Relaxed structures from a DFT study of interstitial H in amorphous In-Sn-Zn oxide (In:Sn:Zn = 3:1:2)

They can include metastable forms and reference structures, such as a clean host or a free molecule. Learned potentials proposed many of the starting structures, and made any amorphous part.

A periodic cell (HIn30O85Sn10Zn20, charge -1), relaxed in HSE06:
146
Lattice="12.2943 0 0 0 12.2943 0 0 0 12.2943" pbc="T T T"
O 10.93 1.336 0.166
O 4.272 10.704 0.223
O 7.14 11.056 0.215
In 10.855 5.161 0.296
H 3.495 10.156 0.475
O 0.717 5 0.665
In 3.531 0.399 0.778
O 7.995 1.906 0.818
In 4.887 6.49 0.768
O 8.897 8.491 0.826
Zn 9.034 10.514 0.816
O 3.418 2.724 0.897
O 5.633 4.556 0.88
In 5.88 9.568 0.921
Zn 1.558 3.267 1.1
O 11.085 10.379 1.115
In 7.731 3.997 1.188
In 10.96 8.286 1.22
Zn 7.039 0.417 1.603
O 10.033 3.731 1.634
Zn 1.447 6.561 1.55
O 5.182 0.988 1.834
O 3.318 6.646 2.021
O 6.082 7.824 1.953
O 10.851 6.398 2.079
In 10.908 1.935 2.213
Zn 8.066 7.57 2.248
O 0.54 8.22 2.214
In 4.734 3.105 2.513
O 8.084 5.662 2.502
In 2.111 9.698 2.516
O 12.023 0.234 2.612
O 8.959 11.339 2.649
O 0.643 2.768 2.745
O 2.75 11.834 2.672
O 5.6 10.405 2.92
O 6.691 3.541 3.06
Zn 9.839 5.023 3.112
In 11.071 10.79 3.252
O 1.335 6.023 3.602
O 6.838 0.608 3.729
In 1.419 0.894 3.661
In 4.712 12.213 3.669
O 10.421 8.785 3.779
O 9.697 1.82 3.929
O 3.834 4.484 3.872
O 3.309 8.637 3.938
O 3.479 1.803 3.968
In 11.915 7.233 3.957
Zn 0.733 4.24 4.079
Sn 3.238 6.479 4.057
In 5.75 8.739 4.123
O 7.644 7.756 4.189
O 0.647 10.416 4.322
In 7.033 5.651 4.37
O 11.236 5.165 4.475
Sn 8.308 11.828 4.468
In 7.565 2.473 4.593
O 5.22 6.672 4.582
O 8.57 4.344 5.001
O 10.229 11.595 5.107
O 3.993 11.437 5.441
O 0.275 1.138 5.457
O 5.716 2.847 5.547
Sn 3.712 3.225 5.486
In 8.977 8.683 5.472
O 7.527 10.339 5.455
O 1.785 3.866 5.64
Sn 10.552 1.248 5.68
Zn 3.373 9.459 5.691
O 0.325 7.833 5.862
O 8.351 1.062 6.01
Sn 10.182 4.882 6.148
O 2.922 6.807 6.082
O 5.178 8.937 6.25
Sn 0.245 9.811 6.169
O 9.542 6.768 6.288
O 10.77 3.034 6.581
Zn 1.022 2.501 6.701
O 6.776 5.775 6.746
O 10.577 9.323 6.686
O 2.985 1.794 6.811
In 4.873 6.783 6.85
O 2.174 10.238 6.97
Zn 6.21 3.909 7.092
O 4.291 4.483 7.078
Zn 1.314 6.495 7.237
Sn 3.412 12.203 7.155
O 11.753 5.485 7.42
O 7.712 8.451 7.353
In 6.496 10.169 7.424
O 10.34 0.603 7.636
Zn 11.136 7.524 7.647
Zn 10.075 10.874 7.68
O 12.135 11.012 7.808
Sn 8.268 6.649 7.951
O 5.202 12.244 7.994
O 9.143 4.7 8.078
In 8.392 1.135 8.222
O 6.962 2.665 8.331
Zn 12.118 0.63 8.421
O 8.277 11.164 8.366
O 0.472 2.533 8.525
Zn 3.125 4.148 8.52
O 0.525 8.166 8.577
In 11.105 3.862 8.693
O 4.777 7.349 8.822
O 2.26 12.192 8.841
O 2.067 5.652 9.017
O 9.829 7.301 9.097
In 1.324 10.131 9.058
In 5.526 1.502 9.538
O 5.93 10.194 9.568
O 3.611 2.706 9.704
O 7.36 6.175 9.712
O 9.442 2.504 9.822
In 7.898 4.08 9.912
Zn 6.144 8.082 9.991
O 7.372 0.554 10.151
In 3.308 7.336 10.227
O 2.914 9.495 10.244
O 0.076 0.671 10.306
Sn 2.166 1.238 10.388
Zn 12.133 7.938 10.376
Zn 4.305 10.839 10.422
Sn 7.724 10.832 10.389
O 7.827 8.857 10.636
O 11.589 4.357 10.681
O 6.255 3.109 10.813
O 4.123 0.5 10.882
In 1.377 5.1 10.945
O 0.238 9.938 10.924
In 8.936 7.183 11.023
Zn 11.85 2.424 11.114
O 9.485 11.464 11.261
O 1.48 2.908 11.357
O 3.532 5.479 11.417
O 1.514 7.307 11.386
In 9.002 1.237 11.478
In 4.463 3.665 11.583
O 10.95 7.168 11.692
O 5.023 8.008 11.663
O 8.758 5.07 11.791
Zn 1.761 9.252 12.04
In 11.955 11.7 11.995
O 1.739 0.173 12.119

A periodic cell (HIn30O85Sn10Zn20, charge -1), relaxed in r2SCAN:
146
Lattice="12.2943 0 0 0 12.2943 0 0 0 12.2943" pbc="T T T"
O 6.845 10.907 0.077
O 1.669 0.321 0.155
O 10.862 1.36 0.209
In 10.998 5.208 0.237
H 2.271 7.79 0.169
O 0.857 5.136 0.548
In 4.957 6.544 0.733
O 8.994 8.45 0.712
Zn 8.889 10.437 0.835
In 3.54 0.029 0.914
O 7.951 1.915 0.877
O 3.44 2.838 0.912
O 5.704 4.628 0.873
In 5.458 9.618 0.934
In 11.147 8.411 0.998
O 3.388 10.162 0.964
Zn 1.599 3.379 1.068
In 7.784 4.023 1.157
O 10.953 10.454 1.257
Zn 1.623 6.718 1.425
O 10.11 3.818 1.595
Zn 7.023 0.37 1.672
O 5.134 0.919 1.864
O 6.111 7.92 1.933
O 11.059 6.557 1.988
O 3.463 6.741 2.073
In 10.888 1.983 2.225
Zn 8.085 7.663 2.165
O 0.72 8.537 2.185
O 8.167 5.727 2.418
O 8.496 11.483 2.432
In 4.755 3.105 2.489
O 12.043 0.231 2.591
O 0.638 2.834 2.701
In 2.243 9.809 2.901
O 2.709 11.847 2.933
Zn 9.937 5.211 2.972
O 5.475 10.455 2.984
O 6.695 3.618 3.073
In 11.283 10.715 3.359
O 1.386 6.099 3.462
In 1.396 1.02 3.662
O 10.425 8.806 3.71
O 6.736 0.684 3.847
In 11.993 7.334 3.844
In 4.71 12.286 3.825
O 9.66 1.801 3.899
O 3.811 4.472 3.856
O 3.438 1.831 4.039
Zn 0.763 4.33 3.966
Sn 3.298 6.48 4.053
O 7.705 7.747 4.126
O 3.413 8.648 4.139
In 5.811 8.745 4.127
In 7.075 5.643 4.286
O 11.27 5.181 4.358
Sn 8.226 11.81 4.383
O 0.736 10.35 4.545
In 7.568 2.488 4.604
O 5.28 6.648 4.59
O 10.152 11.561 4.942
O 8.569 4.324 4.967
O 0.256 1.121 5.438
In 9.06 8.666 5.405
O 7.498 10.274 5.369
Sn 3.723 3.268 5.493
O 5.71 2.798 5.563
O 1.718 3.945 5.64
Sn 10.512 1.172 5.657
O 4.178 11.51 5.662
O 0.314 7.719 5.788
Zn 3.517 9.551 5.876
O 8.348 1.024 6.004
Sn 10.216 4.803 6.018
O 2.939 6.625 6.052
O 9.618 6.709 6.208
O 5.255 8.836 6.296
Sn 0.363 9.649 6.44
O 10.828 2.979 6.486
O 10.603 9.358 6.632
Zn 0.847 2.563 6.66
O 6.833 5.727 6.752
O 2.931 1.919 6.943
Zn 1.469 5.682 6.928
In 4.887 6.659 6.866
Zn 6.26 3.867 7.099
O 4.333 4.412 7.12
O 2.275 10.346 7.098
O 11.789 5.366 7.291
Zn 11.277 7.357 7.343
O 7.902 8.392 7.298
Sn 3.282 12.262 7.267
In 6.634 10.017 7.384
O 10.323 0.572 7.622
Zn 10.104 10.83 7.723
Sn 8.384 6.58 7.909
O 12.13 11.09 7.906
O 9.171 4.617 8.017
In 8.378 1.092 8.228
O 0.4 8.545 8.304
O 6.941 2.627 8.379
Zn 3.117 3.551 8.386
O 8.286 11.137 8.359
O 4.942 12.251 8.358
Zn 12.076 0.637 8.524
O 0.376 2.468 8.508
In 11.087 3.835 8.669
O 1.933 4.947 8.691
O 4.805 7.268 8.825
O 10.065 7.157 9.046
O 2.188 12.242 9
In 1.182 10.244 9.316
O 5.963 10.053 9.43
In 5.552 1.493 9.725
O 7.449 6.16 9.67
O 9.435 2.43 9.839
O 3.672 2.534 9.922
In 7.938 4.051 9.915
Zn 11.9 7.598 9.88
Zn 6.204 8 9.948
Zn 4.328 10.955 9.921
O 7.351 0.497 10.173
In 3.334 7.427 10.22
O 2.983 9.589 10.174
O 0.074 0.61 10.44
O 1.328 7.034 10.416
O 7.936 8.782 10.423
Sn 7.658 10.755 10.409
Sn 2.178 1.155 10.642
O 11.56 4.308 10.652
In 1.423 4.984 10.712
O 6.317 3.12 10.91
In 8.985 7.154 11.036
O 4.096 0.237 11.124
Zn 11.791 2.399 11.109
O 0.408 10.019 11.298
O 1.431 2.89 11.383
O 3.552 5.562 11.371
O 9.364 11.4 11.371
In 8.94 1.195 11.53
In 4.49 3.752 11.613
O 11.033 7.179 11.596
O 5.044 8.071 11.607
O 8.818 5.065 11.759
Zn 2.086 9.335 12.017
In 11.969 11.778 12.258

A periodic cell (HIn30O85Sn10Zn20, charge -1), relaxed in HSE06:
146
Lattice="12.2943 0 0 0 12.2943 0 0 0 12.2943" pbc="T T T"
H 2.284 7.779 0.138
O 6.809 10.88 0.055
O 1.679 0.346 0.183
O 10.855 1.351 0.207
In 11.009 5.224 0.216
O 0.856 5.138 0.531
In 4.941 6.545 0.741
O 8.987 8.457 0.73
O 7.931 1.94 0.845
O 5.741 4.664 0.842
Zn 8.877 10.447 0.838
O 3.47 2.901 0.919
In 3.539 12.286 0.923
In 11.118 8.415 1.034
In 5.455 9.612 0.952
O 3.39 10.148 0.988
Zn 1.611 3.383 1.058
In 7.791 4.041 1.151
O 10.961 10.458 1.263
Zn 1.617 6.714 1.435
O 10.134 3.825 1.567
Zn 7.012 0.418 1.692
O 5.103 0.907 1.879
O 6.093 7.917 1.941
O 11.093 6.559 1.986
O 3.46 6.718 2.086
In 10.902 1.993 2.214
Zn 8.059 7.647 2.16
O 0.729 8.544 2.188
O 8.178 5.715 2.441
O 8.451 11.493 2.43
In 4.75 3.101 2.507
O 12.045 0.236 2.579
O 0.646 2.835 2.696
Zn 9.967 5.214 2.944
In 2.243 9.799 2.926
O 2.699 11.834 2.947
O 5.459 10.436 3.011
O 6.691 3.604 3.051
In 11.293 10.722 3.361
O 1.392 6.104 3.488
In 1.391 1.021 3.651
O 10.442 8.805 3.706
In 4.696 12.275 3.834
O 6.72 0.679 3.859
O 9.67 1.842 3.88
O 3.813 4.464 3.871
In 12.012 7.346 3.853
O 3.433 1.828 4.043
Zn 0.758 4.332 3.972
Sn 3.306 6.467 4.063
O 7.7 7.75 4.133
In 5.803 8.725 4.133
O 3.406 8.634 4.155
In 7.085 5.65 4.294
O 11.26 5.191 4.36
Sn 8.209 11.807 4.38
In 7.56 2.488 4.589
O 5.288 6.635 4.591
O 0.725 10.351 4.552
O 10.14 11.594 4.892
O 8.534 4.322 5.005
O 0.232 1.125 5.405
In 9.071 8.655 5.397
O 7.531 10.275 5.385
O 5.707 2.814 5.543
Sn 3.721 3.257 5.497
Sn 10.495 1.188 5.633
O 1.723 3.924 5.639
O 4.169 11.527 5.678
O 0.316 7.754 5.788
Zn 3.535 9.564 5.887
O 8.35 1.027 5.975
Sn 10.207 4.801 6.008
O 2.96 6.599 6.056
O 9.617 6.701 6.209
O 5.27 8.832 6.296
Sn 0.356 9.667 6.448
O 10.821 2.986 6.456
Zn 0.834 2.539 6.646
O 10.603 9.384 6.603
O 6.827 5.733 6.78
O 2.923 1.901 6.935
Zn 1.495 5.637 6.935
In 4.891 6.652 6.879
Zn 6.26 3.86 7.092
O 4.327 4.386 7.122
O 2.265 10.361 7.09
O 11.789 5.374 7.261
Zn 11.285 7.363 7.333
O 7.93 8.375 7.295
Sn 3.277 12.261 7.283
In 6.669 9.983 7.385
O 10.304 0.572 7.593
Zn 10.099 10.833 7.718
Sn 8.399 6.569 7.91
O 12.128 11.097 7.91
O 9.198 4.617 8.024
In 8.379 1.087 8.226
O 0.376 8.577 8.311
O 6.957 2.613 8.364
Zn 3.127 3.514 8.393
O 8.282 11.138 8.368
O 4.92 12.272 8.379
O 0.33 2.455 8.487
Zn 12.032 0.635 8.55
In 11.127 3.882 8.653
O 1.889 4.863 8.688
O 4.793 7.261 8.832
O 10.074 7.151 9.042
O 2.192 12.245 9.012
In 1.183 10.259 9.317
O 5.968 10.051 9.406
In 5.563 1.504 9.717
O 7.477 6.149 9.664
O 9.418 2.416 9.857
O 3.685 2.518 9.945
In 7.961 4.047 9.916
Zn 11.913 7.616 9.896
Zn 4.329 10.957 9.918
Zn 6.197 7.992 9.959
O 7.337 0.488 10.168
In 3.339 7.436 10.241
O 2.979 9.587 10.166
O 1.346 7.003 10.362
O 7.929 8.78 10.429
Sn 7.636 10.751 10.411
O 0.096 0.605 10.458
O 11.566 4.307 10.644
Sn 2.192 1.145 10.661
In 1.441 4.972 10.711
O 6.314 3.142 10.869
In 8.996 7.163 11.017
O 4.075 0.221 11.146
Zn 11.792 2.393 11.098
O 0.431 10.06 11.297
O 1.437 2.881 11.378
O 3.555 5.553 11.356
O 9.322 11.4 11.378
In 8.93 1.185 11.529
In 4.517 3.767 11.614
O 11.028 7.209 11.609
O 5.037 8.062 11.621
O 8.833 5.088 11.761
Zn 2.09 9.344 12.019
In 11.994 11.794 12.288

A periodic cell (HIn30O85Sn10Zn20, charge -1), relaxed in r2SCAN:
146
Lattice="12.2943 0 0 0 12.2943 0 0 0 12.2943" pbc="T T T"
O 10.864 1.373 0.034
O 6.939 10.768 0.021
In 11.026 5.193 0.35
O 0.856 4.974 0.746
In 3.338 12.005 0.734
In 4.833 6.562 0.753
O 8.878 8.403 0.779
In 5.484 9.586 0.904
O 3.289 9.918 0.897
O 3.692 2.89 1.047
O 5.745 4.73 0.968
Zn 8.731 10.768 0.972
In 7.87 4.226 1.051
O 10.817 10.478 1.119
O 8.547 0.677 1.177
H 4.079 1.964 1.206
Zn 1.678 3.164 1.165
In 10.941 8.383 1.262
Zn 1.479 6.695 1.437
O 4.913 0.711 1.604
O 0.809 8.603 1.622
O 9.994 3.721 1.652
Zn 6.799 0.938 1.774
In 10.285 1.669 2.025
O 3.308 6.869 2.038
O 6.02 7.898 1.981
O 10.954 6.448 2.141
Zn 7.962 7.55 2.19
O 6.956 2.87 2.481
O 7.991 5.629 2.639
O 11.675 0.294 2.679
In 4.973 3.529 2.677
O 0.92 2.754 2.843
In 2.089 9.79 2.793
O 2.561 11.888 2.845
O 5.367 10.44 2.92
O 8.754 10.813 2.964
Zn 9.825 5.024 3.14
In 10.886 10.77 3.285
O 1.296 6.22 3.517
In 1.092 0.844 3.654
In 4.607 12.287 3.694
O 3.644 4.645 3.819
O 10.513 8.714 3.754
O 6.669 0.634 3.866
O 9.474 1.614 3.971
O 4.016 2.033 3.954
Zn 0.842 4.329 3.951
Sn 3.206 6.628 4.077
In 11.831 7.143 4.084
O 3.243 8.709 4.1
In 5.798 8.817 4.133
O 7.668 7.784 4.178
O 0.538 10.459 4.285
In 7.589 2.542 4.518
O 11.309 5.096 4.455
Sn 8.164 11.839 4.548
In 7.094 5.742 4.642
O 5.206 6.748 4.613
O 8.708 4.338 4.917
O 5.967 3.724 5.126
O 10.089 11.533 5.235
Sn 3.656 3.358 5.434
O 0.181 1.021 5.532
In 8.988 8.699 5.454
O 7.369 10.295 5.463
O 4.044 11.465 5.529
O 1.732 3.983 5.636
Sn 10.448 1.197 5.737
Zn 3.435 9.526 5.832
O 0.347 7.844 5.9
O 8.202 1.143 6.111
O 2.91 6.721 6.134
Sn 10.262 4.852 6.152
O 9.594 6.739 6.237
Sn 0.193 9.832 6.159
O 5.171 8.888 6.308
O 2.849 1.78 6.538
O 10.878 2.999 6.51
Zn 0.873 2.582 6.585
O 10.555 9.288 6.704
O 6.815 5.801 6.834
In 4.87 6.769 6.858
O 2.087 10.266 6.927
O 4.282 4.299 7.125
Zn 6.234 3.933 7.16
Sn 3.271 12.27 7.165
Zn 1.352 6.384 7.289
O 7.811 8.403 7.31
O 11.823 5.452 7.423
In 6.542 10.061 7.429
Zn 11.21 7.508 7.648
O 10.296 0.61 7.682
Zn 10.022 10.873 7.695
O 12.053 10.984 7.833
O 9.2 4.667 8.025
Sn 8.367 6.639 8.012
O 4.938 12.194 8.25
In 8.318 1.164 8.289
O 8.22 11.188 8.325
Zn 12.129 0.646 8.371
O 0.519 2.549 8.472
O 6.841 2.764 8.54
Zn 2.944 3.878 8.477
O 0.604 8.065 8.613
In 11.154 3.827 8.734
O 4.883 7.237 8.838
O 2.11 12.104 8.825
O 2.147 5.53 9.037
O 9.973 7.201 9.128
In 1.267 10.079 9.053
O 3.344 2.294 9.413
O 5.945 10.041 9.469
In 5.345 1.507 9.718
O 9.539 2.486 9.702
O 7.43 6.1 9.751
Zn 4.27 10.864 9.856
In 8.108 4.098 9.994
Zn 6.233 7.995 10.01
O 7.23 0.533 10.15
O 2.964 9.459 10.11
In 3.367 7.278 10.171
O 0.029 0.681 10.268
O 7.971 8.799 10.342
Zn 12.255 7.831 10.404
Sn 7.684 10.772 10.37
Sn 2.085 1.076 10.473
O 11.728 4.352 10.713
O 3.968 0.164 11.001
In 1.562 4.982 11.016
O 0.272 9.881 10.962
In 9.088 7.296 11.111
O 9.462 11.492 11.103
Zn 11.9 2.44 11.167
O 3.693 5.402 11.447
O 1.666 7.246 11.422
In 8.859 1.274 11.458
O 1.575 2.805 11.508
In 4.879 3.641 11.553
O 5.025 8.047 11.609
O 7.541 2.963 11.697
O 9.022 5.301 11.834
O 11.126 7.216 11.774
In 11.664 11.631 11.834
Zn 1.862 9.215 11.991
O 1.509 0.067 12.224

A periodic cell (HIn30O85Sn10Zn20, charge -1), relaxed in HSE06:
146
Lattice="12.2943 0 0 0 12.2943 0 0 0 12.2943" pbc="T T T"
O 10.854 1.361 0.006
O 6.907 10.753 0.007
In 11.03 5.202 0.34
O 0.861 4.971 0.745
In 4.839 6.56 0.769
O 8.904 8.406 0.771
In 3.329 12.016 0.76
In 5.472 9.591 0.917
O 3.295 9.936 0.912
Zn 8.738 10.759 0.931
In 7.885 4.24 1.038
O 5.759 4.743 0.991
O 8.527 0.688 1.141
O 3.734 2.909 1.138
O 10.845 10.463 1.111
Zn 1.717 3.176 1.188
In 10.961 8.377 1.242
H 4.1 1.981 1.294
Zn 1.494 6.686 1.464
O 4.894 0.691 1.64
O 10.011 3.719 1.64
O 0.824 8.599 1.63
Zn 6.788 0.95 1.775
In 10.248 1.658 1.991
O 6.033 7.912 1.969
O 10.985 6.457 2.129
O 3.331 6.831 2.067
Zn 7.974 7.549 2.176
O 6.975 2.872 2.453
O 11.641 0.292 2.643
O 8.007 5.633 2.628
In 5.027 3.573 2.764
In 2.076 9.795 2.8
O 0.98 2.74 2.873
O 5.348 10.425 2.949
O 8.75 10.833 2.931
O 2.544 11.889 2.88
Zn 9.843 5.027 3.13
In 10.864 10.768 3.273
O 1.307 6.23 3.537
In 1.033 0.819 3.648
In 4.609 12.288 3.718
O 10.515 8.714 3.758
O 6.677 0.636 3.861
O 9.471 1.618 3.948
Zn 0.817 4.337 3.949
O 3.632 4.639 3.871
O 4.109 2.046 4.012
Sn 3.211 6.625 4.103
In 11.848 7.166 4.08
O 3.189 8.7 4.114
In 5.823 8.807 4.123
O 7.68 7.78 4.18
O 0.506 10.466 4.283
In 7.626 2.559 4.483
O 11.314 5.138 4.461
Sn 8.154 11.832 4.522
In 7.115 5.744 4.637
O 5.212 6.776 4.605
O 8.752 4.36 4.903
O 6.061 3.807 5.025
O 10.056 11.546 5.207
Sn 3.531 3.314 5.432
O 0.102 1.018 5.494
In 8.999 8.684 5.456
O 7.4 10.291 5.46
O 4.076 11.499 5.568
Sn 10.399 1.201 5.729
O 1.659 3.973 5.656
Zn 3.452 9.586 5.8
O 0.352 7.864 5.896
O 8.198 1.161 6.093
Sn 10.276 4.863 6.152
O 2.949 6.671 6.158
Sn 0.197 9.842 6.156
O 9.598 6.741 6.257
O 5.181 8.921 6.294
O 2.713 1.7 6.456
O 10.847 2.999 6.491
Zn 0.776 2.56 6.579
O 10.56 9.304 6.686
O 6.801 5.81 6.832
In 4.907 6.843 6.844
O 2.081 10.278 6.908
Zn 6.225 3.923 7.093
O 4.274 4.137 7.084
Sn 3.274 12.292 7.193
Zn 1.359 6.395 7.311
O 7.803 8.381 7.299
O 11.818 5.45 7.435
In 6.574 10.049 7.422
O 10.258 0.6 7.668
Zn 11.201 7.515 7.651
Zn 10.015 10.874 7.683
O 12.061 10.983 7.831
O 9.208 4.675 8.02
Sn 8.363 6.627 8.011
In 8.288 1.167 8.274
O 8.211 11.184 8.329
O 4.934 12.259 8.265
Zn 12.065 0.643 8.398
O 0.442 2.533 8.471
O 6.835 2.776 8.516
Zn 2.97 3.872 8.494
O 0.602 8.061 8.608
In 11.133 3.843 8.749
O 4.88 7.224 8.836
O 2.164 12.042 8.866
In 1.276 10.065 9.04
O 2.166 5.508 9.064
O 9.948 7.22 9.12
O 3.304 2.233 9.356
O 5.937 10.058 9.44
In 5.333 1.546 9.742
O 9.515 2.483 9.68
O 7.44 6.08 9.738
Zn 4.255 10.884 9.845
In 8.085 4.084 9.967
Zn 6.216 8.007 10.016
O 7.223 0.539 10.136
O 2.971 9.437 10.097
In 3.385 7.259 10.185
O 0.065 0.655 10.279
Zn 12.286 7.843 10.417
O 7.948 8.802 10.356
Sn 7.659 10.775 10.366
Sn 2.104 1.047 10.485
O 11.745 4.335 10.722
O 3.963 0.163 11.031
In 1.58 4.968 11.035
O 0.295 9.891 10.956
In 9.091 7.306 11.1
O 9.428 11.474 11.123
Zn 11.942 2.424 11.173
In 8.854 1.274 11.432
O 1.684 7.238 11.417
O 1.616 2.788 11.521
O 3.703 5.386 11.469
In 4.877 3.623 11.622
O 5.012 8.033 11.623
O 7.573 2.986 11.685
O 9.033 5.33 11.844
O 11.127 7.22 11.759
In 11.682 11.627 11.847
Zn 1.896 9.218 11.974
O 1.513 0.066 12.244

A periodic cell (In30O85Sn10Zn20), relaxed in r2SCAN:
145
Lattice="12.2943 0 0 0 12.2943 0 0 0 12.2943" pbc="T T T"
O 6.985 10.736 0.018
O 10.939 1.306 0.163
In 10.971 5.156 0.29
O 0.82 5.025 0.624
In 4.938 6.486 0.685
O 8.98 8.378 0.731
O 8.202 1.891 0.809
O 3.387 10.051 0.841
In 3.49 12.226 0.813
O 3.426 2.772 0.902
O 5.687 4.583 0.908
In 5.489 9.566 0.855
Zn 8.846 10.417 0.872
Zn 1.583 3.252 1.077
In 7.788 4 1.133
In 11.082 8.334 1.167
O 11.024 10.395 1.156
Zn 1.539 6.64 1.409
O 10.109 3.774 1.647
O 0.957 8.549 1.575
O 5.043 0.829 1.812
Zn 6.934 1.01 1.84
O 6.078 7.857 1.894
O 3.388 6.746 1.965
O 11.052 6.466 2.087
Zn 8.014 7.525 2.106
In 10.856 1.909 2.19
In 4.686 3.097 2.505
O 8.07 5.609 2.551
O 12.008 0.24 2.684
O 0.649 2.802 2.73
O 6.751 3.015 2.747
O 8.968 11.156 2.702
In 2.209 9.752 2.771
O 2.686 11.799 2.848
O 5.473 10.397 2.895
Zn 9.887 5.097 3.059
In 11.092 10.763 3.275
O 1.359 6.161 3.481
In 1.411 0.979 3.664
O 10.544 8.72 3.726
In 4.701 12.201 3.733
O 6.787 0.551 3.809
O 3.743 4.48 3.816
O 9.646 1.642 3.907
O 3.464 1.821 4.022
Zn 0.823 4.313 3.958
Sn 3.317 6.503 3.98
In 11.911 7.169 4.042
O 3.394 8.633 4.048
O 7.748 7.821 4.083
In 5.818 8.737 4.062
O 0.661 10.21 4.342
O 11.299 5.105 4.412
O 5.313 6.633 4.536
Sn 8.32 11.791 4.46
In 7.575 2.453 4.586
In 7.249 5.809 4.559
O 8.63 4.247 4.912
O 10.234 11.482 5.172
O 5.735 2.997 5.426
In 9.089 8.654 5.431
O 7.536 10.265 5.41
O 0.337 1.067 5.493
Sn 3.696 3.288 5.492
O 4.145 11.466 5.578
Sn 10.586 1.147 5.676
O 1.733 4.019 5.678
Zn 3.511 9.498 5.799
O 0.388 7.669 5.934
O 8.348 1.027 6.028
O 2.975 6.649 5.995
Sn 10.24 4.77 6.083
O 9.513 6.626 6.115
O 5.26 8.832 6.228
Sn 0.332 9.666 6.256
O 10.929 2.956 6.471
Zn 0.902 2.585 6.654
O 6.831 5.688 6.733
O 10.651 9.2 6.713
In 4.901 6.683 6.801
O 2.957 1.903 6.859
Zn 1.422 5.911 6.932
O 2.232 10.269 6.984
Zn 6.226 3.831 7.115
O 4.312 4.42 7.138
Sn 3.311 12.272 7.176
O 7.861 8.323 7.256
O 11.805 5.381 7.358
In 6.641 9.986 7.366
Zn 10.141 10.824 7.641
O 10.381 0.592 7.654
Zn 11.336 7.388 7.681
O 12.157 11.01 7.78
Sn 8.379 6.538 7.919
O 9.182 4.548 7.965
In 8.401 1.061 8.216
O 8.342 11.094 8.319
O 4.952 12.191 8.294
Zn 12.184 0.634 8.42
O 6.923 2.592 8.371
O 0.489 2.544 8.525
Zn 3.122 3.903 8.546
O 0.531 8.289 8.616
In 11.099 3.815 8.712
O 4.875 7.254 8.759
O 2.087 5.483 8.9
O 2.154 12.253 8.862
O 9.976 7.053 9.054
In 1.31 10.195 9.124
O 6.016 10.022 9.41
In 5.552 1.434 9.689
O 7.419 6.053 9.66
O 9.454 2.446 9.81
O 3.67 2.563 9.823
In 7.916 3.996 9.921
Zn 4.364 10.889 9.876
Zn 6.23 7.96 9.95
O 7.391 0.439 10.134
In 3.352 7.317 10.079
O 3.031 9.523 10.101
O 0.065 0.629 10.33
Zn 12.239 7.949 10.397
O 7.981 8.704 10.36
Sn 7.742 10.683 10.364
Sn 2.175 1.154 10.534
O 11.62 4.327 10.68
In 1.442 5.063 10.875
O 4.098 0.233 11.022
O 6.343 3.006 10.957
In 9.049 7.112 11.009
O 0.372 9.928 11.046
Zn 11.853 2.396 11.121
O 3.607 5.46 11.33
O 1.642 7.292 11.296
O 9.473 11.34 11.314
In 9.029 1.113 11.438
O 1.479 2.879 11.363
In 4.509 3.648 11.629
O 5.027 8.003 11.558
O 11.077 7.141 11.675
O 8.836 5.047 11.793
Zn 2.001 9.23 11.99
In 11.895 11.658 12.021
O 1.645 0.194 12.283
